Relaxed structures: Al0.1875Ga0.8125As/Si0.09375Ge0.90625 on Ge(110)

Each layer is strained to the substrate's lattice, and an alloy is one quasirandom cell.

A superlattice of the two layers (Al6As32Ga26Ge58Si6), relaxed in r2SCAN:
128
Lattice="7.9903 0 0 0 11.3 0 0 0 31.8893" pbc="T T T"
As 1.998 4.159 0.989
As 5.992 4.183 1.031
Al 0.002 5.6 1.004
Al 3.993 5.602 0.996
As 2.003 9.838 1.026
As 5.987 9.85 1.017
Al 0.005 11.263 0.985
Ga 3.99 11.285 0.971
As 3.996 1.324 3.023
As 7.989 1.325 3.019
Ga 1.999 2.731 3.004
Ga 5.991 2.735 3.017
As 0.001 6.979 3.022
As 3.993 6.975 3.021
Ga 2 8.391 3.011
Ga 5.99 8.393 3.002
As 1.998 4.166 4.992
As 5.992 4.166 5.004
Ga 3.995 5.58 5.02
Ga 7.989 5.581 5.02
As 1.997 9.815 5.002
As 5.992 9.813 4.998
Ga -0.001 11.227 5.019
Ga 3.995 11.224 5.017
As -0.001 1.337 7.017
As 3.995 1.338 7.009
Ga 1.997 2.752 6.993
Ga 5.992 2.751 6.999
As 0 6.99 7.016
As 3.994 6.988 7.017
Ga 1.998 8.404 6.998
Ga 5.991 8.403 6.997
As 1.997 4.165 8.992
As 5.993 4.165 8.995
Al 0 5.571 9.006
Al 3.995 5.57 9.009
As 1.995 9.816 8.996
As 5.994 9.816 8.994
Al 0 11.229 9.017
Ga 3.995 11.224 9.005
As 0 1.338 11.022
As 3.995 1.339 11.002
Ga 1.998 2.752 10.993
Ga 5.992 2.752 10.993
As 0 6.987 11
As 3.995 6.984 11.007
Ga 1.999 8.4 10.991
Ga 5.991 8.4 10.991
As 1.997 4.155 12.989
As 5.993 4.156 12.986
Ga 0 5.566 12.995
Ga 3.995 5.572 13.01
As 1.999 9.806 12.981
As 5.991 9.805 12.982
Ga 0 11.211 13.017
Ga 3.995 11.215 12.991
As -0.001 1.349 15.02
As 3.995 1.371 14.966
Ga 1.996 2.798 15.028
Ga 5.994 2.798 15.022
As 0 7.025 14.966
As 3.995 7.036 14.987
Ga 1.99 8.467 15.028
Ga 6 8.466 15.03
Ge 3.995 0.018 17.011
Si -0.001 0.057 17.035
Ge 1.993 4.263 16.968
Ge 5.997 4.262 16.958
Ge -0.001 5.675 17.011
Ge 3.996 5.668 17.024
Ge 6.034 9.95 16.963
Ge 1.956 9.953 16.958
Si 0.001 1.475 18.937
Ge 3.995 1.501 18.956
Ge 1.964 2.879 18.983
Ge 6.027 2.878 18.971
Ge 0.002 7.149 18.966
Ge 3.993 7.156 18.964
Ge 1.993 8.569 18.97
Ge 5.997 8.568 18.981
Ge 0.005 0.105 20.926
Ge 3.99 5.709 20.949
Ge 3.99 0.083 20.951
Ge 1.989 4.277 20.997
Ge 6.001 4.3 20.962
Ge 0.005 5.715 20.953
Ge 1.992 9.973 20.962
Ge 5.998 9.983 20.97
Ge 3.966 1.514 22.939
Ge 0 7.14 22.937
Ge 3.995 7.147 22.941
Ge 0.029 1.491 22.964
Si 1.992 2.894 22.961
Ge 5.998 2.892 22.957
Ge 1.989 8.563 22.957
Ge 6.002 8.564 22.958
Si 0.005 0.104 24.941
Ge 3.991 0.08 24.922
Ge 1.994 4.286 24.919
Ge 5.997 4.31 24.943
Ge 0.005 5.718 24.922
Ge 3.991 5.713 24.923
Ge 1.965 9.996 24.944
Ge 6.026 10.002 24.941
Si 0.002 1.47 26.872
Ge 3.995 1.492 26.912
Ge 1.966 2.871 26.926
Ge 6.026 2.871 26.924
Ge 0.005 7.133 26.913
Ge 3.991 7.143 26.903
Ge 1.993 8.557 26.925
Ge 5.999 8.558 26.926
Ge 0.006 0.121 28.858
Ge 3.991 0.092 28.907
Ge 1.993 4.292 28.939
Ge 6 4.32 28.908
Ge 0.008 5.733 28.912
Ge 3.99 5.724 28.891
Ge 1.991 9.987 28.911
Ge 6.001 9.994 28.915
Ge 0.038 1.459 30.912
Ge 3.96 1.468 30.926
Ge 5.998 2.84 30.86
Si 1.994 2.854 30.87
Ge 0 7.088 30.94
Ge 3.996 7.085 30.922
Ge 1.996 8.496 30.854
Ge 5.994 8.499 30.852
